Relaxed surfaces of Li4Mn2Zn13Hg16Se32 (Cmm2)

Miller indices refer to the conventional cell with roughly a = 16.9 Å, b = 16.9 Å, c = 11.8 Å. A slab's termination, or an adsorbate's site, needn't be the most stable one. Unless it was free, the lattice is the bulk crystal's, which may come from another functional.

A (110) slab (16 Hg, 4 Li, 2 Mn, 32 Se and 13 Zn atoms), relaxed in r2SCAN+rVV10 with the first 24 atoms held:
67
Lattice="11.8334 0 0 0 12.0022 0 0 0 26.1234" pbc="T T F"
Se 4.448 1.32 11.598
Se 10.345 1.379 11.585
Se 1.456 4.606 11.551
Se 7.406 4.674 11.641
Se 4.406 7.306 11.6
Se 10.376 7.394 11.554
Se 1.495 10.637 11.59
Se 7.406 10.713 11.567
Hg 5.924 9.015 12.938
Zn 2.947 5.964 13.042
Zn 8.89 6.022 13.041
Zn 8.879 0.046 13.051
Hg 5.908 2.984 13.089
Zn 2.957 11.983 13.052
Hg 11.782 2.971 13.182
Hg 0.05 9.036 13.163
Se 1.504 1.32 14.543
Se 7.398 1.332 14.533
Se 4.429 4.663 14.523
Se 10.29 4.674 14.524
Se 1.506 7.306 14.501
Se 10.364 10.713 14.524
Se 7.377 7.36 14.554
Se 4.466 10.653 14.56
Se 0.967 1.879 8.338
Hg 5.952 8.994 8.324
Se 10.74 4.431 8.523
Se 7.54 7.143 8.492
Se 10.525 10.514 8.545
Se 4.557 4.411 8.635
Se 4.396 10.863 8.582
Se 7.327 1.475 8.661
Se 1.37 7.43 8.667
Zn 9.18 0.234 9.281
Zn 2.783 5.698 9.318
Hg 3.006 2.449 9.727
Hg 8.788 3.361 9.841
Hg 8.849 8.982 9.932
Li 0.155 0.092 10.005
Zn 5.94 0.09 10.11
Mn 5.927 5.93 10.06
Zn 11.742 5.968 10.108
Li 0.036 9.069 10.081
Hg 3.046 9.102 10.08
Li 11.777 2.987 10.271
Hg 8.762 2.996 16.037
Zn 5.819 5.98 16.029
Li 5.792 8.956 16.027
Zn 0.041 11.936 15.962
Zn 5.967 11.993 15.966
Hg 3.02 3.058 16.067
Mn 0.012 6.027 16.054
Hg 8.905 9.221 16.157
Hg 2.833 8.603 16.406
Zn 3.076 11.854 17.295
Zn 8.77 6.1 17.435
Se 10.335 1.223 17.456
Se 4.662 1.476 17.49
Se 7.164 4.496 17.536
Se 1.27 10.486 17.504
Se 1.708 4.871 17.607
Se 4.723 7.402 17.613
Se 10.498 7.563 17.573
Se 7.087 10.506 17.58
Hg 0.078 3.065 17.715
Hg 7.622 0.894 18.828
Hg 1.67 7.649 19.716

A (001) slab (16 Hg, 4 Li, 2 Mn, 32 Se and 13 Zn atoms, net moment 2 μB), relaxed in r2SCAN+rVV10 with the first 25 atoms held:
67
Lattice="11.8334 0 0 0.0042 11.8334 0 0 0 26.2822" pbc="T T F"
Se 4.448 1.502 11.427
Se 1.504 4.447 11.427
Se 7.398 4.437 11.439
Se 4.44 7.396 11.439
Se 10.334 7.386 11.427
Se 7.39 10.331 11.427
Se 10.345 1.489 11.485
Se 1.493 10.345 11.485
Li 0 0 13.039
Hg 8.748 0.053 13.077
Hg 5.908 2.993 13.091
Hg 11.782 3.086 13.077
Hg 2.996 5.907 13.091
Hg 8.842 5.927 13.091
Hg 0.056 8.748 13.077
Hg 5.93 8.84 13.091
Hg 3.09 11.781 13.077
Se 1.456 1.455 14.712
Se 10.382 10.378 14.712
Se 7.406 1.545 14.78
Se 4.429 4.427 14.769
Se 10.29 4.428 14.78
Se 1.548 7.405 14.78
Se 7.409 7.406 14.769
Se 4.432 10.288 14.78
Li 0 0 7.287
Se 1.772 1.262 8.6
Hg 0.025 2.972 8.551
Hg 11.813 8.862 8.551
Se 10.065 10.571 8.6
Se 7.126 1.722 8.728
Se 4.793 4.174 8.692
Se 7.044 7.66 8.692
Se 4.712 10.111 8.728
Se 10.112 4.658 8.8
Se 1.726 7.175 8.8
Zn 5.917 0 9.943
Zn 3.162 3.045 9.996
Zn 5.919 5.917 9.957
Zn 8.675 8.789 9.996
Li 0 0 10.086
Zn 8.719 2.911 10.055
Zn 0.002 5.917 10.1
Zn 3.118 8.923 10.055
Zn 5.919 5.917 16.008
Zn 0 0 16.124
Mn 5.917 0 16.112
Zn 8.978 2.854 16.07
Zn 2.927 2.958 16.058
Mn 0.002 5.917 16.116
Zn 8.911 8.876 16.058
Zn 2.859 8.979 16.07
Se 4.633 1.775 17.52
Se 1.228 4.108 17.521
Se 7.166 4.258 17.523
Se 4.672 7.576 17.523
Se 10.61 7.725 17.521
Se 7.205 10.058 17.52
Se 10.596 1.69 17.562
Se 1.241 10.144 17.562
Hg 2.901 5.882 17.708
Hg 8.936 5.951 17.708
Hg 2.947 0.034 17.787
Hg 8.89 11.799 17.787
Li 5.919 5.917 19.059
Hg 4.241 3.958 19.978
Hg 7.597 7.876 19.978
